Relaxed structures: I4/mcm Ta2Ni(101) on Fm-3m CaS(100)

4 cells of Ta2Ni(101) on 6 of CaS(100), with [10-1] along [011]; the film is strained by +2.6% and −2.2% in the plane and +0.1% along its normal. The learned potential PET-MAD placed the film on the substrate, for up to three pairs of terminations. DFT then relaxed up to 6 Å on each side of the interface, with the rest of the substrate held and the rest of the film rigid, and the same atoms of each slab alone.

The interface (42 Ca, 28 Ni, 42 S and 56 Ta atoms), relaxed in r2SCAN+rVV10:
168
Lattice="8.0386 0 0 0 12.0579 0 0 0 44.8" pbc="T T F"
S 2.013 2.008 6.83
S 6.032 2.008 6.83
S 2.013 6.027 6.83
S 6.032 6.027 6.83
S 2.013 10.046 6.83
S 6.032 10.046 6.83
Ca 0.003 4.017 6.912
Ca 4.023 4.017 6.912
Ca 0.003 8.036 6.912
Ca 4.023 8.036 6.912
Ca 0.003 12.055 6.912
Ca 4.023 12.055 6.912
S 0 -0.001 9.705
S 4.02 -0.001 9.705
Ca 2.012 2.009 9.67
Ca 6.031 2.009 9.67
S 0 4.019 9.705
S 4.02 4.019 9.705
Ca 2.012 6.028 9.67
Ca 6.031 6.028 9.67
S 0 8.038 9.705
S 4.02 8.038 9.705
Ca 2.012 10.047 9.67
Ca 6.031 10.047 9.67
Ca 0 0 12.528
Ca 4.019 0 12.528
S 2.01 2.01 12.528
S 6.029 2.01 12.528
Ca 0 4.019 12.528
Ca 4.019 4.019 12.528
S 2.01 6.029 12.528
S 6.029 6.029 12.528
Ca 0 8.039 12.528
Ca 4.019 8.039 12.528
S 2.01 10.048 12.528
S 6.029 10.048 12.528
S 0 0 15.37
S 4.019 0 15.37
Ca 2.01 2.01 15.37
Ca 6.029 2.01 15.37
S 0 4.019 15.37
S 4.019 4.019 15.37
Ca 2.01 6.029 15.37
Ca 6.029 6.029 15.37
S 0 8.039 15.37
S 4.019 8.039 15.37
Ca 2.01 10.048 15.37
Ca 6.029 10.048 15.37
Ca 0 0 18.212
Ca 4.019 0 18.212
S 2.01 2.01 18.212
S 6.029 2.01 18.212
Ca 0 4.019 18.212
Ca 4.019 4.019 18.212
S 2.01 6.029 18.212
S 6.029 6.029 18.212
Ca 0 8.039 18.212
Ca 4.019 8.039 18.212
S 2.01 10.048 18.212
S 6.029 10.048 18.212
Ca 6.035 2.007 20.976
S 4.043 4.024 21.007
Ca 2.025 6.002 21.013
Ca 6.035 6.035 21.017
Ca 2.027 10.079 21.01
S 8.012 12.042 21
S 4.03 0.01 21.076
Ca 1.98 2.002 21.088
S 8.018 4.05 21.085
S 0.003 8.021 21.052
S 4.028 8.019 21.098
Ca 6.009 10.032 21.117
S 6.044 2.038 23.712
Ca 4.04 3.904 23.777
S 2.124 5.911 23.789
Ca 0.224 8.034 23.813
S 1.992 10.197 23.756
Ca 7.942 12.05 23.8
S 1.908 2.008 23.913
Ca 3.999 0.107 23.987
Ca 8.019 4.01 24.016
Ca 3.925 8.062 24
S 6.05 9.909 24.089
S 6.156 6.138 24.545
Ta 6.112 1.939 26.22
Ta 2.275 5.28 26.247
Ta 1.968 10.728 26.24
Ni 7.791 6.077 26.347
Ta 6.298 8.299 26.272
Ni 3.786 3.054 26.467
Ni 7.822 0.032 26.552
Ta 1.47 1.973 26.602
Ni 3.731 9.002 26.604
Ta 5.359 5.065 26.837
Ta 5.426 11.019 26.812
Ta 1.285 8.027 27.063
Ta 3.812 0.837 27.939
Ta 7.818 3.854 27.866
Ta 3.776 6.927 28.042
Ta 7.778 9.96 28.115
Ni 1.357 12.044 28.343
Ni 5.34 2.957 28.351
Ni 1.228 5.933 28.38
Ni 5.305 8.987 28.427
Ta 2.867 3.88 28.673
Ta 6.856 6.914 28.704
Ta 6.887 0.884 28.756
Ta 2.847 9.949 28.81
Ta 1.267 2.011 29.911
Ta 5.264 5.006 29.919
Ta 5.268 11.053 29.934
Ta 1.227 8.01 29.991
Ni 6.853 2.954 30.24
Ni 2.8 5.937 30.253
Ni 6.822 8.977 30.303
Ni 2.83 12.019 30.27
Ta 4.399 1.991 30.579
Ta 0.356 4.967 30.596
Ta 4.381 8.004 30.647
Ta 0.382 11.064 30.629
Ta 6.778 0.873 31.829
Ta 2.759 3.887 31.829
Ta 6.778 6.902 31.829
Ta 2.759 9.916 31.829
Ni 0.303 2.922 32.179
Ni 4.323 5.937 32.179
Ni 0.303 8.951 32.179
Ni 4.323 11.966 32.179
Ta 1.866 0.867 32.528
Ta 5.886 3.882 32.528
Ta 1.866 6.896 32.528
Ta 5.886 9.911 32.528
Ta 4.296 1.963 33.711
Ta 0.277 4.977 33.711
Ta 4.296 7.992 33.711
Ta 0.277 11.006 33.711
Ni 1.841 2.925 34.074
Ni 5.861 5.94 34.074
Ni 1.841 8.954 34.074
Ni 5.861 11.969 34.074
Ta 7.412 1.986 34.408
Ta 3.393 5 34.408
Ta 7.412 8.015 34.408
Ta 3.393 11.029 34.408
Ta 1.782 0.868 35.634
Ta 5.801 3.882 35.634
Ta 1.782 6.897 35.634
Ta 5.801 9.911 35.634
Ni 3.388 2.928 35.939
Ni 7.407 5.943 35.939
Ni 3.388 8.957 35.939
Ni 7.407 11.972 35.939
Ta 4.949 0.876 36.308
Ta 0.93 3.891 36.308
Ta 4.949 6.905 36.308
Ta 0.93 9.919 36.308
Ta 7.377 2.003 37.387
Ta 3.358 5.017 37.387
Ta 7.377 8.032 37.387
Ta 3.358 11.046 37.387
Ni 4.942 2.99 37.874
Ni 0.923 6.004 37.874
Ni 4.942 9.019 37.874
Ni 0.923 12.033 37.874
Ta 2.562 1.959 38.004
Ta 6.581 4.973 38.004
Ta 2.562 7.988 38.004
Ta 6.581 11.002 38.004

The strained slab of I4/mcm Ta2Ni(101) alone (28 Ni and 56 Ta atoms), relaxed in r2SCAN+rVV10:
84
Lattice="8.0386 0 0 0 12.0579 0 0 0 25.6" pbc="T T F"
Ta 6.221 2.058 6.948
Ta 2.202 5.072 6.948
Ta 6.221 8.087 6.948
Ta 2.202 11.101 6.948
Ni 7.824 0.005 7.058
Ni 3.805 3.019 7.058
Ni 7.824 6.033 7.058
Ni 3.805 9.048 7.058
Ta 1.374 2.042 7.541
Ta 5.393 5.057 7.54
Ta 1.374 8.071 7.541
Ta 5.393 11.086 7.541
Ta 3.808 0.902 8.637
Ta 7.827 3.916 8.637
Ta 3.808 6.931 8.637
Ta 7.827 9.945 8.637
Ni 5.353 2.969 9.01
Ni 1.334 5.983 9.01
Ni 5.353 8.998 9.01
Ni 1.334 12.012 9.01
Ta 6.934 0.891 9.319
Ta 2.915 3.906 9.319
Ta 6.934 6.92 9.319
Ta 2.915 9.935 9.319
Ta 1.292 2.018 10.556
Ta 5.311 5.032 10.556
Ta 1.291 8.047 10.556
Ta 5.311 11.061 10.556
Ni 6.881 2.965 10.891
Ni 2.862 5.98 10.891
Ni 6.881 8.994 10.891
Ni 2.862 12.009 10.891
Ta 4.438 2.002 11.244
Ta 0.418 5.016 11.244
Ta 4.438 8.03 11.244
Ta 0.418 11.045 11.244
Ta 6.831 0.894 12.45
Ta 2.812 3.908 12.45
Ta 6.831 6.923 12.45
Ta 2.812 9.937 12.45
Ni 0.357 2.943 12.799
Ni 4.376 5.958 12.799
Ni 0.357 8.972 12.799
Ni 4.376 11.987 12.799
Ta 1.919 0.888 13.148
Ta 5.939 3.903 13.148
Ta 1.919 6.917 13.148
Ta 5.939 9.932 13.148
Ta 4.349 1.984 14.332
Ta 0.33 4.998 14.332
Ta 4.349 8.013 14.332
Ta 0.33 11.027 14.332
Ni 1.894 2.946 14.694
Ni 5.914 5.961 14.694
Ni 1.894 8.975 14.694
Ni 5.914 11.99 14.694
Ta 7.465 2.007 15.029
Ta 3.446 5.021 15.029
Ta 7.465 8.036 15.029
Ta 3.446 11.05 15.029
Ta 1.835 0.889 16.255
Ta 5.854 3.904 16.255
Ta 1.835 6.918 16.255
Ta 5.854 9.932 16.255
Ni 3.441 2.949 16.56
Ni 7.46 5.964 16.56
Ni 3.441 8.978 16.56
Ni 7.46 11.993 16.56
Ta 5.002 0.897 16.929
Ta 0.983 3.912 16.929
Ta 5.002 6.926 16.929
Ta 0.983 9.941 16.929
Ta 7.43 2.024 18.008
Ta 3.411 5.038 18.008
Ta 7.43 8.053 18.008
Ta 3.411 11.067 18.008
Ni 4.995 3.011 18.495
Ni 0.976 6.026 18.495
Ni 4.995 9.04 18.495
Ni 0.976 12.054 18.495
Ta 2.615 1.98 18.625
Ta 6.634 4.995 18.625
Ta 2.615 8.009 18.625
Ta 6.634 11.024 18.625

The interface (42 Ca, 28 Ni, 42 S and 56 Ta atoms), relaxed in r2SCAN+rVV10:
168
Lattice="8.0386 0 0 0 12.0579 0 0 0 44.8" pbc="T T F"
S 2.013 2.008 6.596
S 6.032 2.008 6.596
S 2.013 6.027 6.596
S 6.032 6.027 6.596
S 2.013 10.046 6.596
S 6.032 10.046 6.596
Ca 0.003 4.017 6.677
Ca 4.023 4.017 6.677
Ca 0.003 8.036 6.677
Ca 4.023 8.036 6.677
Ca 0.003 12.055 6.677
Ca 4.023 12.055 6.677
Ca 2.012 2.009 9.436
Ca 6.031 2.009 9.436
Ca 2.012 6.028 9.436
Ca 6.031 6.028 9.436
Ca 2.012 10.047 9.436
Ca 6.031 10.047 9.436
S 0 -0.001 9.471
S 4.02 -0.001 9.471
S 0 4.019 9.471
S 4.02 4.019 9.471
S 0 8.038 9.471
S 4.02 8.038 9.471
Ca 0 0 12.293
Ca 4.019 0 12.293
S 2.01 2.01 12.293
S 6.029 2.01 12.293
Ca 0 4.019 12.293
Ca 4.019 4.019 12.293
S 2.01 6.029 12.293
S 6.029 6.029 12.293
Ca 0 8.039 12.293
Ca 4.019 8.039 12.293
S 2.01 10.048 12.293
S 6.029 10.048 12.293
S 0 0 15.136
S 4.019 0 15.136
Ca 2.01 2.01 15.136
Ca 6.029 2.01 15.136
S 0 4.019 15.136
S 4.019 4.019 15.136
Ca 2.01 6.029 15.136
Ca 6.029 6.029 15.136
S 0 8.039 15.136
S 4.019 8.039 15.136
Ca 2.01 10.048 15.136
Ca 6.029 10.048 15.136
Ca 0 0 17.978
Ca 4.019 0 17.978
S 2.01 2.01 17.978
S 6.029 2.01 17.978
Ca 0 4.019 17.978
Ca 4.019 4.019 17.978
S 2.01 6.029 17.978
S 6.029 6.029 17.978
Ca 0 8.039 17.978
Ca 4.019 8.039 17.978
S 2.01 10.048 17.978
S 6.029 10.048 17.978
S 0.016 4.026 20.732
S 8.009 0.042 20.837
Ca 2.048 1.975 20.829
Ca 5.995 2.034 20.806
Ca 2.033 6.031 20.794
S 4.008 8.054 20.782
Ca 6.08 10.038 20.788
Ca 1.958 10.07 20.774
S 4.055 12.037 20.786
S 3.99 4.024 20.884
Ca 5.991 6.029 20.855
S 0.003 7.995 20.85
Ca 0.068 3.972 23.387
Ca 3.943 8.194 23.527
S 1.945 10.103 23.485
S 6.095 10.001 23.629
Ca 4.079 11.929 23.566
S 2.069 1.878 23.716
S 6.059 2.175 23.697
S 5.973 6.035 23.737
Ca 7.948 0.104 23.792
S 2.013 6.01 23.835
Ca 0.043 7.976 23.796
Ca 3.954 3.991 24.09
Ni 5.463 7.279 25.568
Ni 1.313 10.522 25.569
Ni 5.136 1.625 25.663
Ni 1.134 4.771 25.719
Ta 2.606 0.899 26.145
Ta 6.617 9.787 26.125
Ta 6.664 3.754 26.237
Ta 2.715 6.774 26.24
Ta 5.096 11.781 27.246
Ta 1.075 2.791 27.282
Ta 1.111 8.773 27.266
Ta 5.128 5.728 27.36
Ni 6.747 1.685 27.523
Ni 2.733 4.734 27.537
Ni 6.765 7.771 27.541
Ni 2.74 10.802 27.504
Ta 4.275 8.748 27.734
Ta 0.238 11.74 27.698
Ta 4.232 2.716 27.778
Ta 0.229 5.742 27.814
Ta 2.664 0.796 29.084
Ta 6.69 3.791 29.084
Ta 2.691 6.849 29.089
Ta 6.699 9.857 29.078
Ni 0.221 1.723 29.43
Ni 0.231 7.791 29.438
Ni 4.242 10.779 29.423
Ni 4.231 4.758 29.462
Ta 5.822 0.793 29.791
Ta 1.804 3.808 29.813
Ta 5.844 6.85 29.832
Ta 1.815 9.859 29.788
Ta 4.201 2.687 30.962
Ta 0.176 5.711 30.964
Ta 4.197 8.736 30.962
Ta 0.18 11.739 30.958
Ni 1.738 1.74 31.336
Ni 5.757 4.755 31.336
Ni 1.738 7.769 31.336
Ni 5.757 10.784 31.336
Ta 7.32 2.7 31.685
Ta 3.301 5.714 31.685
Ta 7.32 8.729 31.685
Ta 3.301 11.743 31.685
Ta 5.723 0.783 32.895
Ta 1.703 3.797 32.895
Ta 5.723 6.812 32.895
Ta 1.703 9.826 32.895
Ni 3.276 1.746 33.229
Ni 7.295 4.761 33.229
Ni 3.276 7.775 33.229
Ni 7.295 10.79 33.229
Ta 0.813 0.788 33.57
Ta 4.833 3.802 33.57
Ta 0.813 6.817 33.57
Ta 4.833 9.831 33.57
Ta 7.258 2.696 34.757
Ta 3.239 5.711 34.757
Ta 7.258 8.725 34.757
Ta 3.239 11.74 34.757
Ni 4.8 1.748 35.142
Ni 0.781 4.762 35.142
Ni 4.8 7.777 35.142
Ni 0.781 10.791 35.142
Ta 2.343 2.676 35.444
Ta 6.362 5.691 35.444
Ta 2.343 8.705 35.444
Ta 6.362 11.72 35.444
Ta 0.794 0.74 36.78
Ta 4.813 3.755 36.78
Ta 0.794 6.769 36.78
Ta 4.813 9.784 36.78
Ni 6.345 1.734 37.025
Ni 2.326 4.749 37.025
Ni 6.345 7.763 37.025
Ni 2.326 10.778 37.025
Ta 3.865 0.691 37.279
Ta 7.885 3.705 37.279
Ta 3.865 6.72 37.279
Ta 7.885 9.734 37.279
Ta 2.333 2.698 38.237
Ta 6.353 5.713 38.237
Ta 2.333 8.727 38.237
Ta 6.353 11.742 38.237

The strained slab of I4/mcm Ta2Ni(101) alone (28 Ni and 56 Ta atoms), relaxed in r2SCAN+rVV10:
84
Lattice="8.0386 0 0 0 12.0579 0 0 0 25.6" pbc="T T F"
Ni 5.113 1.688 6.521
Ni 1.093 4.703 6.521
Ni 5.114 7.717 6.521
Ni 1.092 10.732 6.521
Ta 2.719 0.793 7.045
Ta 6.737 3.807 7.045
Ta 2.72 6.822 7.045
Ta 6.737 9.836 7.045
Ta 1.152 2.755 8.08
Ta 5.172 5.77 8.081
Ta 1.153 8.784 8.081
Ta 5.171 11.799 8.081
Ni 6.775 1.728 8.31
Ni 2.756 4.743 8.31
Ni 6.775 7.757 8.31
Ni 2.755 10.772 8.31
Ta 4.269 2.744 8.589
Ta 0.25 5.758 8.589
Ta 4.269 8.773 8.588
Ta 0.249 11.787 8.589
Ta 2.689 0.801 9.889
Ta 6.709 3.815 9.889
Ta 2.69 6.83 9.889
Ta 6.709 9.844 9.889
Ni 0.236 1.763 10.236
Ni 4.255 4.777 10.237
Ni 0.236 7.792 10.236
Ni 4.255 10.806 10.237
Ta 5.855 0.815 10.613
Ta 1.835 3.829 10.613
Ta 5.855 6.844 10.614
Ta 1.835 9.858 10.613
Ta 4.219 2.705 11.766
Ta 0.2 5.72 11.766
Ta 4.219 8.734 11.766
Ta 0.2 11.749 11.766
Ni 1.755 1.75 12.141
Ni 5.775 4.764 12.141
Ni 1.755 7.779 12.141
Ni 5.775 10.793 12.141
Ta 7.338 2.709 12.49
Ta 3.318 5.724 12.49
Ta 7.338 8.738 12.49
Ta 3.318 11.753 12.49
Ta 5.74 0.793 13.699
Ta 1.721 3.807 13.699
Ta 5.74 6.822 13.699
Ta 1.721 9.836 13.699
Ni 3.293 1.756 14.033
Ni 7.313 4.771 14.033
Ni 3.293 7.785 14.033
Ni 7.313 10.799 14.033
Ta 0.831 0.797 14.374
Ta 4.85 3.812 14.374
Ta 0.831 6.826 14.374
Ta 4.85 9.841 14.374
Ta 7.275 2.706 15.561
Ta 3.256 5.72 15.561
Ta 7.275 8.735 15.561
Ta 3.256 11.749 15.561
Ni 4.817 1.758 15.947
Ni 0.798 4.772 15.947
Ni 4.817 7.786 15.947
Ni 0.798 10.801 15.947
Ta 2.361 2.686 16.249
Ta 6.38 5.7 16.249
Ta 2.361 8.715 16.249
Ta 6.38 11.729 16.249
Ta 0.811 0.75 17.584
Ta 4.831 3.764 17.584
Ta 0.811 6.779 17.584
Ta 4.831 9.793 17.584
Ni 6.363 1.744 17.829
Ni 2.343 4.758 17.829
Ni 6.363 7.773 17.829
Ni 2.343 10.787 17.829
Ta 3.883 0.7 18.084
Ta 7.902 3.715 18.084
Ta 3.883 6.729 18.084
Ta 7.902 9.744 18.084
Ta 2.351 2.708 19.042
Ta 6.37 5.722 19.042
Ta 2.351 8.737 19.042
Ta 6.37 11.751 19.042

The interface (42 Ca, 28 Ni, 42 S and 56 Ta atoms), relaxed in r2SCAN+rVV10:
168
Lattice="8.0386 0 0 0 12.0579 0 0 0 46.08" pbc="T T F"
S 2.013 2.008 7.104
S 6.032 2.008 7.104
S 2.013 6.027 7.104
S 6.032 6.027 7.104
S 2.013 10.046 7.104
S 6.032 10.046 7.104
Ca 0.003 4.017 7.185
Ca 4.023 4.017 7.185
Ca 0.003 8.036 7.185
Ca 4.023 8.036 7.185
Ca 0.003 12.055 7.185
Ca 4.023 12.055 7.185
Ca 2.012 2.009 9.944
Ca 6.031 2.009 9.944
Ca 2.012 6.028 9.944
Ca 6.031 6.028 9.944
Ca 2.012 10.047 9.944
Ca 6.031 10.047 9.944
S 0 -0.001 9.978
S 4.02 -0.001 9.978
S 0 4.019 9.978
S 4.02 4.019 9.978
S 0 8.038 9.978
S 4.02 8.038 9.978
Ca 0 0 12.801
Ca 4.019 0 12.801
S 2.01 2.01 12.801
S 6.029 2.01 12.801
Ca 0 4.019 12.801
Ca 4.019 4.019 12.801
S 2.01 6.029 12.801
S 6.029 6.029 12.801
Ca 0 8.039 12.801
Ca 4.019 8.039 12.801
S 2.01 10.048 12.801
S 6.029 10.048 12.801
S 0 0 15.643
S 4.019 0 15.643
Ca 2.01 2.01 15.643
Ca 6.029 2.01 15.643
S 0 4.019 15.643
S 4.019 4.019 15.643
Ca 2.01 6.029 15.643
Ca 6.029 6.029 15.643
S 0 8.039 15.643
S 4.019 8.039 15.643
Ca 2.01 10.048 15.643
Ca 6.029 10.048 15.643
Ca 0 0 18.485
Ca 4.019 0 18.485
S 2.01 2.01 18.485
S 6.029 2.01 18.485
Ca 0 4.019 18.485
Ca 4.019 4.019 18.485
S 2.01 6.029 18.485
S 6.029 6.029 18.485
Ca 0 8.039 18.485
Ca 4.019 8.039 18.485
S 2.01 10.048 18.485
S 6.029 10.048 18.485
S 4.06 0.012 21.343
S 7.995 0.038 21.338
Ca 2.022 1.97 21.273
Ca 6.007 2.038 21.337
S 0.027 3.984 21.33
S 3.991 4.001 21.35
Ca 6.039 5.992 21.349
Ca 2.014 6.06 21.286
S 4.051 8.032 21.293
S 8.018 8.014 21.34
Ca 1.992 10.041 21.328
Ca 6.049 10.039 21.254
S 1.99 10.039 24.027
S 6.066 10.064 24.041
S 2.015 1.884 24.077
Ca 0.187 4.011 24.129
S 6.064 5.827 24.146
S 2.065 6.144 24.086
Ca 4.084 8.105 24.096
Ca 3.858 4.027 24.233
Ca 4.027 11.946 24.213
Ca 8.01 12.036 24.197
Ca 8.008 8.025 24.319
S 5.952 2.242 24.706
Ta 6.161 4.429 26.395
Ta 2.169 1.194 26.487
Ta 2.264 6.87 26.511
Ta 6.224 10.072 26.523
Ta 4.735 2.023 27.251
Ta 0.741 11.061 27.414
Ta 0.67 5.049 27.52
Ta 4.704 8.045 27.487
Ni 6.321 0.09 27.691
Ni 2.284 3.13 27.74
Ni 2.301 9.061 27.707
Ni 6.311 6.198 27.855
Ta 3.812 11.169 27.937
Ta 7.854 2.114 27.968
Ta 3.824 5.087 27.979
Ta 7.856 8.146 27.957
Ta 2.261 1.002 29.3
Ta 6.26 3.984 29.26
Ta 2.228 7.023 29.325
Ta 6.259 10.051 29.322
Ni 7.832 0.06 29.583
Ni 3.824 3.063 29.57
Ni 3.808 9.114 29.614
Ni 7.82 6.097 29.665
Ta 5.375 1.008 29.916
Ta 1.338 4 30.004
Ta 1.378 10.051 29.955
Ta 5.355 7.041 30.072
Ta 3.766 11.175 31.147
Ta 7.769 2.095 31.152
Ta 3.755 5.104 31.169
Ta 7.787 8.159 31.163
Ni 1.303 0.062 31.518
Ni 5.328 3.06 31.507
Ni 1.307 6.09 31.539
Ni 5.32 9.122 31.537
Ta 2.865 2.122 31.874
Ta 6.884 5.137 31.874
Ta 2.865 8.151 31.874
Ta 6.884 11.166 31.874
Ta 5.287 1.024 33.079
Ta 1.268 4.039 33.079
Ta 5.287 7.053 33.079
Ta 1.268 10.068 33.079
Ni 2.832 0.059 33.429
Ni 6.851 3.074 33.429
Ni 2.832 6.088 33.429
Ni 6.851 9.103 33.429
Ta 0.376 1.019 33.778
Ta 4.395 4.033 33.778
Ta 0.376 7.048 33.778
Ta 4.395 10.062 33.778
Ta 2.796 2.129 34.956
Ta 6.816 5.143 34.956
Ta 2.796 8.158 34.956
Ta 6.816 11.172 34.956
Ni 4.377 0.062 35.324
Ni 0.357 3.077 35.324
Ni 4.377 6.091 35.324
Ni 0.357 9.106 35.324
Ta 5.936 2.123 35.648
Ta 1.917 5.138 35.648
Ta 5.936 8.152 35.648
Ta 1.917 11.167 35.648
Ta 0.37 1.066 36.964
Ta 4.389 4.08 36.964
Ta 0.37 7.095 36.964
Ta 4.389 10.109 36.964
Ni 5.896 0.062 37.236
Ni 1.876 3.076 37.236
Ni 5.896 6.091 37.236
Ni 1.876 9.105 37.236
Ta 3.431 1.044 37.474
Ta 7.45 4.059 37.474
Ta 3.431 7.073 37.474
Ta 7.45 10.087 37.474
Ta 5.902 2.09 38.524
Ta 1.883 5.104 38.524
Ta 5.902 8.119 38.524
Ta 1.883 11.133 38.524
Ni 7.589 0 39.011
Ni 3.57 3.014 39.011
Ni 7.589 6.029 39.011
Ni 3.57 9.043 39.011

The strained slab of I4/mcm Ta2Ni(101) alone (28 Ni and 56 Ta atoms), relaxed in r2SCAN+rVV10:
84
Lattice="8.0386 0 0 0 12.0579 0 0 0 25.6" pbc="T T F"
Ta 2.317 1.01 6.556
Ta 6.336 4.025 6.556
Ta 2.317 7.039 6.556
Ta 6.336 10.054 6.556
Ta 4.793 2.018 7.508
Ta 0.774 5.032 7.508
Ta 4.793 8.047 7.508
Ta 0.774 11.061 7.507
Ni 6.341 0.046 7.743
Ni 2.322 3.06 7.743
Ni 6.341 6.075 7.743
Ni 2.322 9.089 7.743
Ta 7.87 2.075 7.98
Ta 3.851 5.089 7.98
Ta 7.87 8.104 7.98
Ta 3.851 11.118 7.98
Ta 2.263 0.974 9.319
Ta 6.282 3.988 9.319
Ta 2.263 7.003 9.319
Ta 6.282 10.017 9.319
Ni 7.857 0.038 9.639
Ni 3.837 3.053 9.639
Ni 7.857 6.067 9.639
Ni 3.837 9.082 9.639
Ta 5.426 0.978 10.027
Ta 1.407 3.992 10.027
Ta 5.426 7.007 10.027
Ta 1.407 10.021 10.027
Ta 7.816 2.097 11.195
Ta 3.797 5.111 11.195
Ta 7.816 8.125 11.195
Ta 3.797 11.14 11.195
Ni 1.33 0.043 11.555
Ni 5.349 3.057 11.555
Ni 1.33 6.072 11.555
Ni 5.349 9.086 11.555
Ta 2.891 2.1 11.905
Ta 6.91 5.115 11.905
Ta 2.891 8.129 11.905
Ta 6.91 11.144 11.905
Ta 5.314 1.002 13.111
Ta 1.294 4.016 13.111
Ta 5.314 7.031 13.111
Ta 1.294 10.045 13.111
Ni 2.858 0.037 13.46
Ni 6.878 3.052 13.46
Ni 2.858 6.066 13.46
Ni 6.878 9.081 13.46
Ta 0.402 0.997 13.809
Ta 4.421 4.011 13.809
Ta 0.402 7.026 13.809
Ta 4.421 10.04 13.809
Ta 2.823 2.107 14.988
Ta 6.842 5.121 14.988
Ta 2.823 8.136 14.988
Ta 6.842 11.15 14.988
Ni 4.403 0.04 15.356
Ni 0.383 3.055 15.356
Ni 4.403 6.069 15.356
Ni 0.383 9.084 15.356
Ta 5.963 2.101 15.68
Ta 1.943 5.115 15.68
Ta 5.963 8.13 15.68
Ta 1.943 11.144 15.68
Ta 0.396 1.044 16.996
Ta 4.415 4.058 16.996
Ta 0.396 7.072 16.996
Ta 4.415 10.087 16.996
Ni 5.922 0.04 17.267
Ni 1.903 3.054 17.267
Ni 5.922 6.068 17.267
Ni 1.903 9.083 17.267
Ta 3.457 1.022 17.506
Ta 7.477 4.036 17.506
Ta 3.457 7.051 17.506
Ta 7.477 10.065 17.506
Ta 5.928 2.068 18.555
Ta 1.909 5.082 18.555
Ta 5.928 8.096 18.555
Ta 1.909 11.111 18.555
Ni 3.596 2.992 19.042
Ni 7.615 6.006 19.042
Ni 3.596 9.021 19.042
Ni 7.615 12.035 19.042
